Relaxed surfaces of FeCoB2 (Pmc21)

Miller indices refer to the conventional cell with roughly a = 3.0 Å, b = 4.0 Å, c = 5.3 Å. A slab's termination, or an adsorbate's site, needn't be the most stable one. Unless it was free, the lattice is the bulk crystal's, which may come from another functional.

A (102) slab (32 B, 16 Co and 16 Fe atoms), relaxed in r2SCAN with the first 32 atoms held:
64
Lattice="3.9535 0 0 -0.0241 15.9299 0 0 0 20.7904" pbc="T T F"
B 0.493 1.377 5.88
B 3.438 5.339 5.861
B 0.481 9.342 5.88
B 3.426 13.304 5.861
Fe 0.474 3.461 5.985
Fe 3.437 7.423 5.984
Fe 0.462 11.426 5.985
Fe 3.425 15.387 5.984
B 1.467 0.008 6.394
Co 2.473 1.852 6.439
B 2.455 3.978 6.37
Co 1.45 5.823 6.408
B 1.455 7.973 6.394
Co 2.461 9.817 6.439
B 2.443 11.943 6.37
Co 1.438 13.788 6.408
B 3.392 3.159 7.801
B 0.528 7.139 7.798
B 3.38 11.124 7.801
B 0.516 15.104 7.798
Fe 3.456 5.278 7.944
Fe 3.444 13.243 7.944
Fe 0.472 1.306 7.957
Fe 0.46 9.271 7.957
Co 1.446 3.664 8.369
Co 2.461 7.644 8.366
Co 1.434 11.629 8.369
Co 2.449 15.609 8.366
B 2.437 1.801 8.512
B 1.484 5.786 8.515
B 2.425 9.766 8.512
B 1.472 13.751 8.515
B 3.402 0.928 9.755
B 0.513 4.934 9.772
B 3.39 8.893 9.755
B 0.501 12.899 9.772
Fe 3.469 3.043 9.927
Fe 3.457 11.008 9.927
Fe 0.469 7.045 9.963
Fe 0.457 15.01 9.963
Co 2.457 5.446 10.326
Co 2.445 13.411 10.326
Co 1.447 1.443 10.4
Co 1.435 9.408 10.4
B 1.422 3.604 10.521
B 2.48 7.529 10.496
B 1.41 11.569 10.521
B 2.468 15.494 10.496
Fe 3.434 0.955 11.913
Fe 0.478 4.961 11.914
Fe 3.422 8.92 11.913
Fe 0.466 12.926 11.914
B 0.478 2.822 11.996
B 3.388 6.757 11.967
B 0.466 10.787 11.996
B 3.376 14.722 11.967
Co 2.435 3.301 12.185
Co 1.426 7.407 12.196
Co 2.423 11.266 12.185
Co 1.414 15.372 12.196
B 2.419 5.382 12.405
B 2.407 13.347 12.405
B 1.48 1.483 12.49
B 1.468 9.448 12.49

A (102) slab (32 B, 16 Co and 16 Fe atoms), relaxed in r2SCAN with the first 32 atoms held:
64
Lattice="3.9535 0 0 -0.0241 15.9299 0 0 0 20.7904" pbc="T T F"
B 1.48 1.472 5.826
B 1.468 9.437 5.826
B 2.42 5.374 5.877
B 2.408 13.339 5.877
Co 2.436 3.293 6.1
Co 1.407 7.387 6.103
Co 2.424 11.258 6.1
Co 1.395 15.352 6.103
B 0.482 2.805 6.328
B 3.374 6.75 6.343
B 0.47 10.77 6.328
B 3.362 14.715 6.343
Fe 3.429 0.945 6.388
Fe 0.48 4.948 6.376
Fe 3.417 8.91 6.388
Fe 0.468 12.913 6.376
B 1.484 3.564 7.798
B 2.425 7.544 7.801
B 1.472 11.529 7.798
B 2.413 15.509 7.801
Co 1.446 1.443 7.944
Co 2.461 5.423 7.947
Co 1.434 9.408 7.944
Co 2.449 13.387 7.947
Fe 3.456 3.056 8.368
Fe 0.46 7.05 8.356
Fe 3.444 11.021 8.368
Fe 0.448 15.015 8.356
B 3.392 0.937 8.512
B 0.528 4.917 8.515
B 3.38 8.902 8.512
B 0.516 12.882 8.515
B 2.432 1.789 9.801
B 1.48 5.779 9.8
B 2.42 9.754 9.801
B 1.468 13.744 9.8
Co 1.45 3.658 9.922
Co 2.456 7.653 9.922
Co 1.438 11.623 9.922
Co 2.444 15.618 9.922
Fe 0.473 1.296 10.306
Fe 3.449 5.256 10.329
Fe 0.461 9.261 10.306
Fe 3.437 13.221 10.329
B 3.382 3.163 10.502
B 0.535 7.132 10.516
B 3.37 11.128 10.502
B 0.523 15.097 10.516
B 1.466 0.006 11.902
Co 2.471 1.845 11.855
B 2.451 3.975 11.927
Co 1.447 5.814 11.888
B 1.454 7.971 11.903
Co 2.459 9.81 11.855
B 2.439 11.94 11.927
Co 1.435 13.779 11.888
Fe 0.471 3.457 12.308
Fe 3.434 7.42 12.312
Fe 0.459 11.422 12.308
Fe 3.422 15.384 12.312
B 0.489 1.375 12.401
B 3.435 5.336 12.426
B 0.477 9.34 12.401
B 3.423 13.301 12.426

A (102) slab with H2O added as an adsorbate (64 B, 32 Co, 32 Fe, 2 H and 1 O atoms, net moment 0.2 μB), relaxed in r2SCAN with the first 64 atoms held:
131
Lattice="7.907 0 0 -0.0241 15.9299 0 0 0 20.7904" pbc="T T F"
B 1.48 1.472 5.826
B 5.434 1.472 5.826
B 1.468 9.437 5.826
B 5.422 9.437 5.826
B 2.42 5.374 5.877
B 6.374 5.374 5.877
B 2.408 13.339 5.877
B 6.362 13.339 5.877
Co 2.436 3.293 6.1
Co 6.39 3.293 6.1
Co 1.407 7.387 6.103
Co 5.36 7.387 6.103
Co 2.424 11.258 6.1
Co 6.378 11.258 6.1
Co 1.395 15.352 6.103
Co 5.348 15.352 6.103
B 0.482 2.805 6.328
B 4.436 2.805 6.328
B 3.374 6.75 6.343
B 7.327 6.75 6.343
B 0.47 10.77 6.328
B 4.424 10.77 6.328
B 3.362 14.715 6.343
B 7.315 14.715 6.343
Fe 3.429 0.945 6.388
Fe 7.383 0.945 6.388
Fe 0.48 4.948 6.376
Fe 4.433 4.948 6.376
Fe 3.417 8.91 6.388
Fe 7.371 8.91 6.388
Fe 0.468 12.913 6.376
Fe 4.421 12.913 6.376
B 1.484 3.564 7.798
B 5.438 3.564 7.798
B 2.425 7.544 7.801
B 6.378 7.544 7.801
B 1.472 11.529 7.798
B 5.426 11.529 7.798
B 2.413 15.509 7.801
B 6.366 15.509 7.801
Co 1.446 1.443 7.944
Co 5.4 1.443 7.944
Co 2.461 5.423 7.947
Co 6.415 5.423 7.947
Co 1.434 9.408 7.944
Co 5.388 9.408 7.944
Co 2.449 13.387 7.947
Co 6.403 13.387 7.947
Fe 3.456 3.056 8.368
Fe 7.409 3.056 8.368
Fe 0.46 7.05 8.356
Fe 4.414 7.05 8.356
Fe 3.444 11.021 8.368
Fe 7.397 11.021 8.368
Fe 0.448 15.015 8.356
Fe 4.401 15.015 8.356
B 3.392 0.937 8.512
B 7.346 0.937 8.512
B 0.528 4.917 8.515
B 4.482 4.917 8.515
B 3.38 8.902 8.512
B 7.334 8.902 8.512
B 0.516 12.882 8.515
B 4.47 12.882 8.515
B 2.43 1.789 9.797
B 6.391 1.79 9.805
B 1.476 5.78 9.795
B 5.431 5.78 9.799
B 2.42 9.752 9.803
B 6.373 9.752 9.803
B 1.469 13.741 9.798
B 5.421 13.744 9.799
Co 5.404 3.657 9.921
Co 2.456 7.652 9.919
Co 6.408 7.651 9.917
Co 1.437 11.621 9.922
Co 5.391 11.622 9.921
Co 2.445 15.615 9.919
Co 6.397 15.616 9.919
Co 1.438 3.655 9.956
Fe 0.475 1.291 10.304
Fe 4.428 1.297 10.306
Fe 3.45 5.253 10.326
Fe 7.401 5.252 10.329
Fe 0.46 9.262 10.308
Fe 4.414 9.261 10.308
Fe 3.438 13.219 10.328
Fe 7.391 13.219 10.328
B 3.382 3.16 10.497
B 7.344 3.162 10.527
B 0.533 7.135 10.512
B 4.486 7.132 10.517
B 3.37 11.128 10.503
B 7.323 11.128 10.502
B 0.524 15.092 10.514
B 4.476 15.096 10.517
B 5.423 0.004 11.903
Co 2.473 1.839 11.85
Co 6.43 1.839 11.856
B 2.455 3.979 11.908
B 6.409 3.981 11.913
Co 1.451 5.83 11.873
Co 5.399 5.819 11.886
B 1.458 7.971 11.903
B 5.409 7.973 11.902
Co 2.46 9.814 11.857
Co 6.413 9.814 11.857
B 2.44 11.939 11.929
B 6.393 11.939 11.929
Co 1.437 13.776 11.887
Co 5.389 13.777 11.887
B 1.449 15.925 11.899
Fe 4.43 3.456 12.296
Fe 3.436 7.424 12.315
Fe 7.389 7.431 12.306
Fe 0.461 11.423 12.309
Fe 4.414 11.423 12.309
Fe 3.427 15.383 12.311
Fe 7.378 15.38 12.306
B 0.484 1.351 12.389
B 4.442 1.373 12.404
Fe 0.471 3.452 12.422
B 3.426 5.339 12.428
B 7.377 5.366 12.409
B 0.479 9.341 12.404
B 4.43 9.341 12.404
B 3.423 13.302 12.427
B 7.377 13.3 12.427
O 0.848 3.626 14.535
H 1.255 4.499 14.629
H 1.549 2.988 14.722

A (102) slab with H2O added as an adsorbate (64 B, 32 Co, 32 Fe, 2 H and 1 O atoms, net moment 1.3 μB), relaxed in r2SCAN with the first 64 atoms held:
131
Lattice="7.907 0 0 -0.0241 15.9299 0 0 0 20.7904" pbc="T T F"
B 0.493 1.377 5.88
B 4.447 1.377 5.88
B 3.438 5.339 5.861
B 7.391 5.339 5.861
B 0.481 9.342 5.88
B 4.435 9.342 5.88
B 3.426 13.304 5.861
B 7.379 13.304 5.861
Fe 0.474 3.461 5.985
Fe 4.428 3.461 5.985
Fe 3.437 7.423 5.984
Fe 7.391 7.423 5.984
Fe 0.462 11.426 5.985
Fe 4.416 11.426 5.985
Fe 3.425 15.387 5.984
Fe 7.379 15.387 5.984
B 1.467 0.008 6.394
B 5.421 0.008 6.394
Co 2.473 1.852 6.439
Co 6.427 1.852 6.439
B 2.455 3.978 6.37
B 6.408 3.978 6.37
Co 1.45 5.823 6.408
Co 5.403 5.823 6.408
B 1.455 7.973 6.394
B 5.409 7.973 6.394
Co 2.461 9.817 6.439
Co 6.415 9.817 6.439
B 2.443 11.943 6.37
B 6.396 11.943 6.37
Co 1.438 13.788 6.408
Co 5.391 13.788 6.408
B 3.392 3.159 7.801
B 7.346 3.159 7.801
B 0.528 7.139 7.798
B 4.482 7.139 7.798
B 3.38 11.124 7.801
B 7.334 11.124 7.801
B 0.516 15.104 7.798
B 4.47 15.104 7.798
Fe 3.456 5.278 7.944
Fe 7.409 5.278 7.944
Fe 3.444 13.243 7.944
Fe 7.397 13.243 7.944
Fe 0.472 1.306 7.957
Fe 4.426 1.306 7.957
Fe 0.46 9.271 7.957
Fe 4.414 9.271 7.957
Co 1.446 3.664 8.369
Co 5.4 3.664 8.369
Co 2.461 7.644 8.366
Co 6.415 7.644 8.366
Co 1.434 11.629 8.369
Co 5.388 11.629 8.369
Co 2.449 15.609 8.366
Co 6.403 15.609 8.366
B 2.437 1.801 8.512
B 6.39 1.801 8.512
B 1.484 5.786 8.515
B 5.438 5.786 8.515
B 2.425 9.766 8.512
B 6.378 9.766 8.512
B 1.472 13.751 8.515
B 5.426 13.751 8.515
B 3.377 0.928 9.767
B 7.375 0.935 9.757
B 0.51 4.936 9.768
B 4.467 4.933 9.771
B 3.39 8.891 9.755
B 7.344 8.893 9.755
B 0.501 12.908 9.784
B 4.454 12.896 9.767
Fe 3.474 3.05 9.924
Fe 7.413 3.051 9.917
Fe 3.459 11.003 9.925
Fe 7.411 11.008 9.925
Fe 0.47 7.047 9.964
Fe 4.424 7.047 9.963
Fe 0.471 15.024 9.987
Fe 4.398 15.017 9.968
Co 2.457 5.442 10.326
Co 6.411 5.449 10.325
Co 2.458 13.407 10.302
Co 6.386 13.422 10.323
Co 5.401 1.445 10.394
Co 1.455 1.504 10.372
Co 1.437 9.41 10.4
Co 5.39 9.414 10.402
B 1.409 3.608 10.516
B 5.378 3.605 10.522
B 2.482 7.524 10.494
B 6.435 7.527 10.495
B 1.422 11.563 10.514
B 5.362 11.574 10.531
B 2.426 15.51 10.549
B 6.433 15.497 10.491
Fe 3.435 0.931 11.914
Fe 7.395 0.936 11.906
Fe 0.48 4.948 11.918
Fe 4.437 4.947 11.917
Fe 3.426 8.905 11.913
Fe 7.377 8.907 11.911
Fe 0.462 12.886 11.852
Fe 4.418 12.902 11.916
B 0.487 2.802 11.982
B 4.444 2.798 11.996
B 3.393 6.745 11.964
B 7.345 6.748 11.967
B 0.466 10.779 11.999
B 4.423 10.772 12.012
B 3.36 14.699 11.951
B 7.348 14.696 11.951
Co 2.451 3.282 12.176
Co 6.397 3.275 12.185
Co 1.429 7.393 12.195
Co 5.382 7.393 12.194
Co 2.424 11.23 12.194
Co 6.383 11.245 12.195
Co 5.379 15.335 12.182
Co 1.409 15.326 12.339
B 1.488 1.459 12.439
B 2.422 5.374 12.401
B 6.375 5.371 12.402
B 2.395 13.303 12.357
B 6.376 13.323 12.403
B 5.433 1.448 12.486
B 1.462 9.428 12.492
B 5.424 9.429 12.495
O 1.254 15.135 14.473
H 0.832 14.274 14.592
H 2.154 15.026 14.805

A (102) slab with NH3 added as an adsorbate (64 B, 32 Co, 32 Fe, 3 H and 1 N atoms, net moment 0.3 μB), relaxed in r2SCAN with the first 64 atoms held:
132
Lattice="7.907 0 0 -0.0241 15.9299 0 0 0 20.7904" pbc="T T F"
B 1.48 1.472 5.826
B 5.434 1.472 5.826
B 1.468 9.437 5.826
B 5.422 9.437 5.826
B 2.42 5.374 5.877
B 6.374 5.374 5.877
B 2.408 13.339 5.877
B 6.362 13.339 5.877
Co 2.436 3.293 6.1
Co 6.39 3.293 6.1
Co 1.407 7.387 6.103
Co 5.36 7.387 6.103
Co 2.424 11.258 6.1
Co 6.378 11.258 6.1
Co 1.395 15.352 6.103
Co 5.348 15.352 6.103
B 0.482 2.805 6.328
B 4.436 2.805 6.328
B 3.374 6.75 6.343
B 7.327 6.75 6.343
B 0.47 10.77 6.328
B 4.424 10.77 6.328
B 3.362 14.715 6.343
B 7.315 14.715 6.343
Fe 3.429 0.945 6.388
Fe 7.383 0.945 6.388
Fe 0.48 4.948 6.376
Fe 4.433 4.948 6.376
Fe 3.417 8.91 6.388
Fe 7.371 8.91 6.388
Fe 0.468 12.913 6.376
Fe 4.421 12.913 6.376
B 1.484 3.564 7.798
B 5.438 3.564 7.798
B 2.425 7.544 7.801
B 6.378 7.544 7.801
B 1.472 11.529 7.798
B 5.426 11.529 7.798
B 2.413 15.509 7.801
B 6.366 15.509 7.801
Co 1.446 1.443 7.944
Co 5.4 1.443 7.944
Co 2.461 5.423 7.947
Co 6.415 5.423 7.947
Co 1.434 9.408 7.944
Co 5.388 9.408 7.944
Co 2.449 13.387 7.947
Co 6.403 13.387 7.947
Fe 3.456 3.056 8.368
Fe 7.409 3.056 8.368
Fe 0.46 7.05 8.356
Fe 4.414 7.05 8.356
Fe 3.444 11.021 8.368
Fe 7.397 11.021 8.368
Fe 0.448 15.015 8.356
Fe 4.401 15.015 8.356
B 3.392 0.937 8.512
B 7.346 0.937 8.512
B 0.528 4.917 8.515
B 4.482 4.917 8.515
B 3.38 8.902 8.512
B 7.334 8.902 8.512
B 0.516 12.882 8.515
B 4.47 12.882 8.515
B 2.43 1.791 9.796
B 6.391 1.79 9.804
B 1.476 5.779 9.794
B 5.432 5.779 9.799
B 2.421 9.752 9.803
B 6.373 9.752 9.803
B 1.468 13.742 9.798
B 5.42 13.743 9.799
Co 5.403 3.656 9.918
Co 2.455 7.652 9.919
Co 6.409 7.651 9.917
Co 1.437 11.621 9.922
Co 5.391 11.622 9.922
Co 2.445 15.617 9.919
Co 6.396 15.615 9.917
Co 1.438 3.655 9.964
Fe 0.475 1.292 10.302
Fe 4.429 1.298 10.306
Fe 3.451 5.254 10.328
Fe 7.401 5.251 10.329
Fe 0.46 9.263 10.308
Fe 4.414 9.261 10.309
Fe 3.437 13.219 10.328
Fe 7.391 13.218 10.328
B 3.382 3.161 10.496
B 7.344 3.161 10.528
B 0.532 7.137 10.509
B 4.488 7.132 10.517
B 3.37 11.127 10.503
B 7.323 11.128 10.502
B 0.523 15.092 10.515
B 4.476 15.096 10.516
Co 2.471 1.837 11.846
B 5.423 0.001 11.901
Co 6.428 1.836 11.856
B 2.452 3.978 11.922
B 6.407 3.98 11.909
Co 1.455 5.834 11.866
Co 5.401 5.817 11.888
B 1.458 7.971 11.902
B 5.411 7.972 11.903
Co 2.46 9.814 11.858
Co 6.413 9.814 11.858
B 2.44 11.939 11.929
B 6.393 11.939 11.929
Co 1.436 13.776 11.887
Co 5.389 13.775 11.885
B 1.448 15.925 11.903
Fe 4.428 3.453 12.29
Fe 3.438 7.423 12.31
Fe 7.391 7.43 12.303
Fe 0.461 11.423 12.309
Fe 4.414 11.423 12.308
Fe 3.427 15.383 12.31
Fe 7.377 15.38 12.305
B 0.476 1.35 12.382
B 4.441 1.371 12.405
Fe 0.47 3.454 12.425
B 3.431 5.337 12.429
B 7.379 5.366 12.405
B 0.48 9.34 12.405
B 4.431 9.34 12.405
B 3.423 13.302 12.427
B 7.376 13.301 12.427
N 0.717 3.583 14.514
H 1.17 4.462 14.74
H 1.292 2.821 14.853
H 7.729 3.55 14.989

A (102) slab with NH3 added as an adsorbate (64 B, 32 Co, 32 Fe, 3 H and 1 N atoms, net moment 1 μB), relaxed in r2SCAN with the first 64 atoms held:
132
Lattice="7.907 0 0 -0.0241 15.9299 0 0 0 20.7904" pbc="T T F"
B 0.493 1.377 5.88
B 4.447 1.377 5.88
B 3.438 5.339 5.861
B 7.391 5.339 5.861
B 0.481 9.342 5.88
B 4.435 9.342 5.88
B 3.426 13.304 5.861
B 7.379 13.304 5.861
Fe 0.474 3.461 5.985
Fe 4.428 3.461 5.985
Fe 3.437 7.423 5.984
Fe 7.391 7.423 5.984
Fe 0.462 11.426 5.985
Fe 4.416 11.426 5.985
Fe 3.425 15.387 5.984
Fe 7.379 15.387 5.984
B 1.467 0.008 6.394
B 5.421 0.008 6.394
Co 2.473 1.852 6.439
Co 6.427 1.852 6.439
B 2.455 3.978 6.37
B 6.408 3.978 6.37
Co 1.45 5.823 6.408
Co 5.403 5.823 6.408
B 1.455 7.973 6.394
B 5.409 7.973 6.394
Co 2.461 9.817 6.439
Co 6.415 9.817 6.439
B 2.443 11.943 6.37
B 6.396 11.943 6.37
Co 1.438 13.788 6.408
Co 5.391 13.788 6.408
B 3.392 3.159 7.801
B 7.346 3.159 7.801
B 0.528 7.139 7.798
B 4.482 7.139 7.798
B 3.38 11.124 7.801
B 7.334 11.124 7.801
B 0.516 15.104 7.798
B 4.47 15.104 7.798
Fe 3.456 5.278 7.944
Fe 7.409 5.278 7.944
Fe 3.444 13.243 7.944
Fe 7.397 13.243 7.944
Fe 0.472 1.306 7.957
Fe 4.426 1.306 7.957
Fe 0.46 9.271 7.957
Fe 4.414 9.271 7.957
Co 1.446 3.664 8.369
Co 5.4 3.664 8.369
Co 2.461 7.644 8.366
Co 6.415 7.644 8.366
Co 1.434 11.629 8.369
Co 5.388 11.629 8.369
Co 2.449 15.609 8.366
Co 6.403 15.609 8.366
B 2.437 1.801 8.512
B 6.39 1.801 8.512
B 1.484 5.786 8.515
B 5.438 5.786 8.515
B 2.425 9.766 8.512
B 6.378 9.766 8.512
B 1.472 13.751 8.515
B 5.426 13.751 8.515
B 3.373 0.926 9.764
B 7.38 0.933 9.755
B 0.51 4.937 9.77
B 4.468 4.934 9.774
B 3.389 8.892 9.755
B 7.344 8.893 9.755
B 0.502 12.906 9.771
B 4.452 12.895 9.764
Fe 3.475 3.048 9.924
Fe 7.413 3.052 9.915
Fe 3.458 11.003 9.926
Fe 7.41 11.007 9.927
Fe 0.47 7.048 9.962
Fe 4.424 7.047 9.962
Fe 0.475 15.02 9.996
Fe 4.398 15.014 9.97
Co 2.457 5.443 10.326
Co 6.412 5.449 10.325
Co 2.454 13.407 10.312
Co 6.386 13.423 10.328
Co 5.402 1.444 10.389
Co 1.453 1.505 10.371
Co 1.436 9.412 10.402
Co 5.39 9.414 10.401
B 1.412 3.606 10.515
B 5.381 3.604 10.52
B 2.482 7.524 10.494
B 6.435 7.527 10.495
B 1.416 11.566 10.517
B 5.359 11.574 10.531
B 6.439 15.495 10.49
B 2.419 15.514 10.555
Fe 3.444 0.933 11.905
Fe 7.393 0.942 11.895
Fe 0.48 4.946 11.916
Fe 4.438 4.947 11.913
Fe 3.426 8.903 11.912
Fe 7.377 8.904 11.912
Fe 0.459 12.879 11.871
Fe 4.418 12.903 11.915
B 0.493 2.798 11.976
B 4.445 2.798 11.994
B 3.392 6.743 11.964
B 7.345 6.745 11.966
B 0.466 10.771 12.007
B 4.42 10.773 12.011
B 3.357 14.705 11.954
B 7.365 14.705 11.97
Co 2.451 3.285 12.178
Co 6.399 3.275 12.182
Co 1.429 7.389 12.194
Co 5.382 7.389 12.193
Co 2.423 11.232 12.194
Co 6.378 11.243 12.195
Co 5.385 15.33 12.179
B 1.49 1.442 12.428
B 2.423 5.371 12.403
B 6.375 5.368 12.403
B 2.403 13.309 12.363
B 6.365 13.335 12.398
Co 1.412 15.304 12.384
B 5.436 1.447 12.485
B 1.468 9.425 12.493
B 5.423 9.428 12.494
N 1.268 15.179 14.417
H 1.113 14.216 14.699
H 0.496 15.737 14.765
H 2.12 15.508 14.857

A (112) slab (48 B, 24 Co and 24 Fe atoms), relaxed in r2SCAN with the first 32 atoms held:
96
Lattice="4.9475 0 0 2.1867 14.2431 0 0 0 23.9402" pbc="T T F"
Co 1.632 0.787 10.605
Co 5.199 7.908 10.605
B 2.557 2.696 10.754
B 6.124 9.818 10.754
B 1.807 6.561 10.967
B 5.374 13.682 10.967
Fe 4.132 1.336 11.125
Co 4.232 3.934 11.059
Fe 2.752 8.457 11.125
Co 2.851 11.056 11.059
B 5.097 5.874 11.175
B 3.716 12.995 11.175
B 0.899 2.557 11.454
B 4.466 9.678 11.454
Fe 1.738 4.521 11.567
Fe 5.306 11.643 11.567
Co 3.411 6.319 12.373
Co 6.978 13.441 12.373
B 0.769 1.107 12.522
B 4.336 8.229 12.522
B 4.966 4.972 12.735
B 3.586 12.093 12.735
Co 2.443 2.345 12.827
Co 6.01 9.467 12.827
B 3.308 4.285 12.943
Fe 5.911 6.868 12.893
B 1.928 11.406 12.943
Fe 4.531 13.99 12.893
B 4.058 0.968 13.222
B 2.677 8.089 13.222
Fe 4.898 2.932 13.335
Fe 3.517 10.054 13.335
Co 5.224 3.969 7.235
B 1.104 5.9 7.217
Co 3.843 11.09 7.235
B 4.671 13.021 7.217
B 1.777 2.562 7.415
B 5.344 9.683 7.415
Co 4.141 0.031 7.603
B 5.166 1.875 7.568
Fe 2.642 4.545 7.56
Co 2.761 7.153 7.603
B 3.785 8.997 7.568
Fe 6.209 11.667 7.56
B 4.397 5.781 7.75
B 3.017 12.903 7.75
Fe 1.706 0.548 8.039
Fe 5.273 7.669 8.039
Co 3.432 2.394 8.581
Co 2.052 9.516 8.581
B 4.297 4.323 8.966
B 2.917 11.444 8.966
B 4.971 1.044 9.201
B 3.59 8.165 9.201
Co 1.043 5.495 9.296
Co 4.61 12.616 9.296
B 3.298 0.366 9.408
Fe 0.97 2.892 9.393
B 1.917 7.487 9.408
Fe 4.537 10.013 9.393
B 2.687 4.133 9.701
B 6.254 11.254 9.701
Fe 3.513 6.108 9.802
Fe 2.133 13.23 9.802
Co 1.63 4.735 14.146
Co 5.197 11.857 14.146
B 2.536 6.657 14.291
B 6.103 13.778 14.291
B 3.177 3.359 14.497
B 1.796 10.481 14.497
Co 0.617 0.765 14.567
Fe 4.156 5.279 14.62
Co 4.184 7.886 14.567
Fe 2.775 12.4 14.62
B 1.516 2.694 14.742
B 5.083 9.815 14.742
B 5.858 6.49 15.014
B 4.478 13.612 15.014
Fe 3.072 1.341 15.291
Fe 1.692 8.463 15.291
Co 4.783 3.19 15.904
Co 3.403 10.311 15.904
B 0.794 5.075 16.216
B 4.361 12.196 16.216
B 1.273 1.831 16.294
Co 2.562 6.309 16.303
B 4.84 8.953 16.294
Co 6.129 13.43 16.303
Fe 2.38 3.711 16.429
Fe 5.947 10.833 16.429
B 4.705 1.07 16.517
B 3.325 8.192 16.517
B 4.055 4.962 16.71
B 2.675 12.084 16.71
Fe 4.978 6.917 16.806
Fe 3.598 14.038 16.806
